Relaxed surfaces of Pd6SnSi2 (P-6)

Miller indices refer to the conventional cell with roughly a = 6.7 Å, c = 3.5 Å. A slab's termination, or an adsorbate's site, needn't be the most stable one. Unless it was free, the lattice is the bulk crystal's, which may come from another functional.

A (11-21) slab (24 Pd, 8 Si and 4 Sn atoms), relaxed in r2SCAN with the first 18 atoms held:
36
Lattice="7.5732 0 0 -1.4105 7.4407 0 0 0 22.7303" pbc="T T F"
Pd 0.856 0.985 9.56
Si 2.376 2.869 9.554
Pd 5.334 6.073 10.044
Pd 4.672 3.369 10.136
Pd 2.392 5.209 10.174
Pd -0.011 3.814 10.371
Pd 3.389 0.632 10.662
Sn 6.163 1.345 10.762
Si 0.173 6.305 10.762
Pd 2.44 2.897 11.974
Si 3.96 4.781 11.969
Pd 0.755 0.545 12.459
Pd 6.256 5.282 12.55
Pd 3.976 7.121 12.589
Pd 1.573 5.727 12.786
Pd 4.973 2.544 13.076
Si 3.168 0.777 13.176
Sn 0.173 3.257 13.176
Si 0.623 0.954 7.216
Pd 5.472 6.467 7.277
Pd 2.938 1.453 7.72
Pd 0.783 3.317 7.769
Pd 3.713 4.166 7.754
Pd 5.978 1.766 8.034
Sn 3.022 6.789 8.063
Si 6.126 4.3 8.27
Pd 0.374 6.113 8.358
Pd 3.882 4.81 14.4
Si 5.467 6.677 14.552
Pd 2.447 2.372 14.864
Pd 0.21 7.135 14.906
Pd 6.948 1.573 14.992
Pd 4.477 0.22 15.126
Pd 6.477 4.493 15.281
Si 4.8 2.653 15.451
Sn 1.538 4.99 15.621

A (11-21) slab (24 Pd, 8 Si and 4 Sn atoms), relaxed in r2SCAN with the first 20 atoms held:
36
Lattice="7.5732 0 0 -1.4105 7.4407 0 0 0 22.7303" pbc="T T F"
Si 0.623 0.954 5.966
Pd 5.472 6.467 6.027
Pd 2.938 1.453 6.47
Pd 0.783 3.317 6.519
Pd 3.713 4.166 6.504
Pd 5.978 1.766 6.784
Sn 3.022 6.789 6.813
Si 6.126 4.3 7.02
Pd 0.374 6.113 7.108
Pd 0.856 0.985 8.31
Si 2.376 2.869 8.304
Pd 5.334 6.073 8.794
Pd 4.672 3.369 8.886
Pd 2.392 5.209 8.924
Pd -0.011 3.814 9.121
Pd 3.389 0.632 9.412
Sn 6.163 1.345 9.512
Si 0.173 6.305 9.512
Pd 2.44 2.897 10.724
Si 3.96 4.781 10.719
Pd 0.787 0.564 11.159
Pd 6.241 5.306 11.325
Pd 4.014 7.109 11.377
Pd 1.57 5.718 11.518
Pd 5.031 2.618 11.655
Si 3.143 0.724 11.933
Sn 0.204 3.241 11.993
Pd 3.789 4.697 13.145
Si 5.361 6.544 13.397
Pd 6.802 1.457 13.631
Pd 2.331 2.26 13.604
Pd 0.093 7.027 13.619
Pd 4.368 0.07 13.894
Pd 6.392 4.383 14.038
Si 4.688 2.521 14.062
Sn 1.462 4.948 14.408

A (11-21) slab (24 Pd, 8 Si and 4 Sn atoms), relaxed in r2SCAN with the first 21 atoms held:
36
Lattice="7.5732 0 0 -1.4105 7.4407 0 0 0 22.7303" pbc="T T F"
Sn 1.538 4.99 5.86
Si 4.8 2.653 6.029
Pd 6.477 4.493 6.199
Pd 4.477 0.22 6.355
Pd 6.948 1.573 6.488
Pd 2.447 2.372 6.616
Pd 0.21 7.135 6.574
Si 5.467 6.677 6.928
Pd 3.882 4.81 7.08
Si 3.168 0.777 8.304
Sn 0.173 3.257 8.304
Pd 4.973 2.544 8.404
Pd 1.573 5.727 8.695
Pd 6.256 5.282 8.93
Pd 3.976 7.121 8.891
Pd 0.755 0.545 9.021
Pd 2.44 2.897 9.506
Si 3.96 4.781 9.512
Sn 6.163 1.345 10.719
Si 0.173 6.305 10.719
Pd 3.389 0.632 10.819
Pd -0.001 3.852 11.111
Pd 4.692 3.371 11.309
Pd 2.437 5.287 11.335
Pd 5.352 6.094 11.397
Pd 0.874 1.056 11.824
Si 2.383 2.961 11.981
Pd 0.364 6.174 13.112
Si 6.126 4.323 13.194
Pd 5.971 1.772 13.428
Sn 3.004 6.801 13.491
Pd 0.759 3.342 13.726
Pd 3.733 4.17 13.723
Pd 2.919 1.471 13.752
Si 0.612 0.954 14.185
Pd 5.461 6.469 14.194

A (11-21) slab with O added as an adsorbate (1 O, 24 Pd, 8 Si and 4 Sn atoms), relaxed in r2SCAN with the first 21 atoms held:
37
Lattice="7.5732 0 0 -1.4105 7.4407 0 0 0 22.7303" pbc="T T F"
Sn 1.538 4.99 5.86
Si 4.8 2.653 6.029
Pd 6.477 4.493 6.199
Pd 4.477 0.22 6.355
Pd 6.948 1.573 6.488
Pd 2.447 2.372 6.616
Pd 0.21 7.135 6.574
Si 5.467 6.677 6.928
Pd 3.882 4.81 7.08
Si 3.168 0.777 8.304
Sn 0.173 3.257 8.304
Pd 4.973 2.544 8.404
Pd 1.573 5.727 8.695
Pd 6.256 5.282 8.93
Pd 3.976 7.121 8.891
Pd 0.755 0.545 9.021
Pd 2.44 2.897 9.506
Si 3.96 4.781 9.512
Sn 6.163 1.345 10.719
Si 0.173 6.305 10.719
Pd 3.389 0.632 10.819
Pd 0 3.841 11.107
Pd 4.672 3.344 11.321
Pd 2.422 5.298 11.334
Pd 5.353 6.057 11.389
Pd 0.865 1.041 11.886
Si 2.323 2.954 11.932
Pd 0.343 6.169 13.135
Si 6.124 4.278 13.177
Pd 5.993 1.745 13.44
Sn 2.972 6.821 13.48
Pd 3.033 1.551 13.685
Pd 0.748 3.389 13.724
Pd 3.703 4.211 13.682
Pd 5.406 6.37 14.208
Si 0.563 0.801 14.268
O 1.343 1.74 15.304

A (11-21) slab with O added as an adsorbate (1 O, 24 Pd, 8 Si and 4 Sn atoms), relaxed in r2SCAN with the first 20 atoms held:
37
Lattice="7.5732 0 0 -1.4105 7.4407 0 0 0 22.7303" pbc="T T F"
Si 0.623 0.954 5.966
Pd 5.472 6.467 6.027
Pd 2.938 1.453 6.47
Pd 0.783 3.317 6.519
Pd 3.713 4.166 6.504
Pd 5.978 1.766 6.784
Sn 3.022 6.789 6.813
Si 6.126 4.3 7.02
Pd 0.374 6.113 7.108
Pd 0.856 0.985 8.31
Si 2.376 2.869 8.304
Pd 5.334 6.073 8.794
Pd 4.672 3.369 8.886
Pd 2.392 5.209 8.924
Pd -0.011 3.814 9.121
Pd 3.389 0.632 9.412
Sn 6.163 1.345 9.512
Si 0.173 6.305 9.512
Pd 2.44 2.897 10.724
Si 3.96 4.781 10.719
Pd 0.732 0.58 11.194
Pd 6.256 5.304 11.304
Pd 4.014 7.096 11.325
Pd 1.587 5.724 11.501
Pd 5.008 2.572 11.792
Si 3.136 0.741 11.904
Sn 0.168 3.247 11.981
Pd 3.917 4.787 13.125
Si 5.523 6.652 13.256
Pd 2.375 2.369 13.615
Pd 0.251 7.122 13.627
Pd 6.945 1.48 13.748
Pd 4.471 0.112 13.836
Pd 6.561 4.603 14.077
Si 4.638 2.485 14.221
Sn 1.621 5.011 14.411
O 5.567 3.095 15.36

A (11-21) slab with O added as an adsorbate (1 O, 24 Pd, 8 Si and 4 Sn atoms), relaxed in r2SCAN with the first 21 atoms held:
37
Lattice="7.5732 0 0 -1.4105 7.4407 0 0 0 22.7303" pbc="T T F"
Sn 1.538 4.99 5.86
Si 4.8 2.653 6.029
Pd 6.477 4.493 6.199
Pd 4.477 0.22 6.355
Pd 6.948 1.573 6.488
Pd 2.447 2.372 6.616
Pd 0.21 7.135 6.574
Si 5.467 6.677 6.928
Pd 3.882 4.81 7.08
Si 3.168 0.777 8.304
Sn 0.173 3.257 8.304
Pd 4.973 2.544 8.404
Pd 1.573 5.727 8.695
Pd 6.256 5.282 8.93
Pd 3.976 7.121 8.891
Pd 0.755 0.545 9.021
Pd 2.44 2.897 9.506
Si 3.96 4.781 9.512
Sn 6.163 1.345 10.719
Si 0.173 6.305 10.719
Pd 3.389 0.632 10.819
Pd 0.009 3.844 11.073
Pd 4.683 3.358 11.29
Pd 2.448 5.264 11.316
Pd 5.329 6.079 11.407
Si 2.361 2.917 11.928
Pd 0.841 0.998 11.958
Si 6.139 4.32 13.136
Pd 0.452 6.126 13.08
Pd 6.025 1.859 13.418
Sn 3.128 6.821 13.412
Pd 3.026 1.5 13.696
Pd 0.827 3.407 13.712
Pd 3.747 4.195 13.686
Pd 5.566 6.34 14.249
Si 0.757 1.147 14.396
O 0.346 0.284 15.649

A (11-21) slab with CO added as an adsorbate (1 C, 1 O, 24 Pd, 8 Si and 4 Sn atoms), relaxed in r2SCAN with the first 21 atoms held:
38
Lattice="7.5732 0 0 -1.4105 7.4407 0 0 0 22.7303" pbc="T T F"
Sn 1.538 4.99 5.86
Si 4.8 2.653 6.029
Pd 6.477 4.493 6.199
Pd 4.477 0.22 6.355
Pd 6.948 1.573 6.488
Pd 2.447 2.372 6.616
Pd 0.21 7.135 6.574
Si 5.467 6.677 6.928
Pd 3.882 4.81 7.08
Si 3.168 0.777 8.304
Sn 0.173 3.257 8.304
Pd 4.973 2.544 8.404
Pd 1.573 5.727 8.695
Pd 6.256 5.282 8.93
Pd 3.976 7.121 8.891
Pd 0.755 0.545 9.021
Pd 2.44 2.897 9.506
Si 3.96 4.781 9.512
Sn 6.163 1.345 10.719
Si 0.173 6.305 10.719
Pd 3.389 0.632 10.819
Pd 0.015 3.84 11.098
Pd 2.444 5.256 11.34
Pd 4.669 3.371 11.382
Pd 5.338 6.081 11.409
Pd 0.872 1.032 11.822
Si 2.365 2.927 11.964
Pd 0.379 6.17 13.12
Si 6.183 4.302 13.161
Sn 3.07 6.87 13.344
Pd 6.022 1.739 13.433
Pd 0.774 3.316 13.729
Pd 2.921 1.453 13.764
Pd 3.682 4.151 13.836
Si 0.629 0.882 14.188
Pd 5.464 6.394 14.227
C 3.579 4.12 15.738
O 3.523 4.051 16.875

A (11-21) slab with CO added as an adsorbate (1 C, 1 O, 24 Pd, 8 Si and 4 Sn atoms), relaxed in r2SCAN with the first 20 atoms held:
38
Lattice="7.5732 0 0 -1.4105 7.4407 0 0 0 22.7303" pbc="T T F"
Si 0.623 0.954 5.966
Pd 5.472 6.467 6.027
Pd 2.938 1.453 6.47
Pd 0.783 3.317 6.519
Pd 3.713 4.166 6.504
Pd 5.978 1.766 6.784
Sn 3.022 6.789 6.813
Si 6.126 4.3 7.02
Pd 0.374 6.113 7.108
Pd 0.856 0.985 8.31
Si 2.376 2.869 8.304
Pd 5.334 6.073 8.794
Pd 4.672 3.369 8.886
Pd 2.392 5.209 8.924
Pd -0.011 3.814 9.121
Pd 3.389 0.632 9.412
Sn 6.163 1.345 9.512
Si 0.173 6.305 9.512
Pd 2.44 2.897 10.724
Si 3.96 4.781 10.719
Pd 0.766 0.538 11.197
Pd 6.245 5.294 11.311
Pd 4.008 7.087 11.319
Pd 1.557 5.741 11.555
Pd 5.021 2.583 11.704
Si 3.157 0.75 11.896
Sn 0.176 3.224 11.963
Pd 3.893 4.785 13.142
Si 5.461 6.698 13.284
Pd 2.48 2.401 13.733
Pd 0.237 7.199 13.747
Pd 4.585 0.332 13.811
Pd 7.102 1.607 13.954
Pd 6.527 4.569 14.043
Si 4.918 2.726 14.131
Sn 1.58 5.032 14.398
C 1.356 1.323 15.15
O 1.356 1.335 16.318
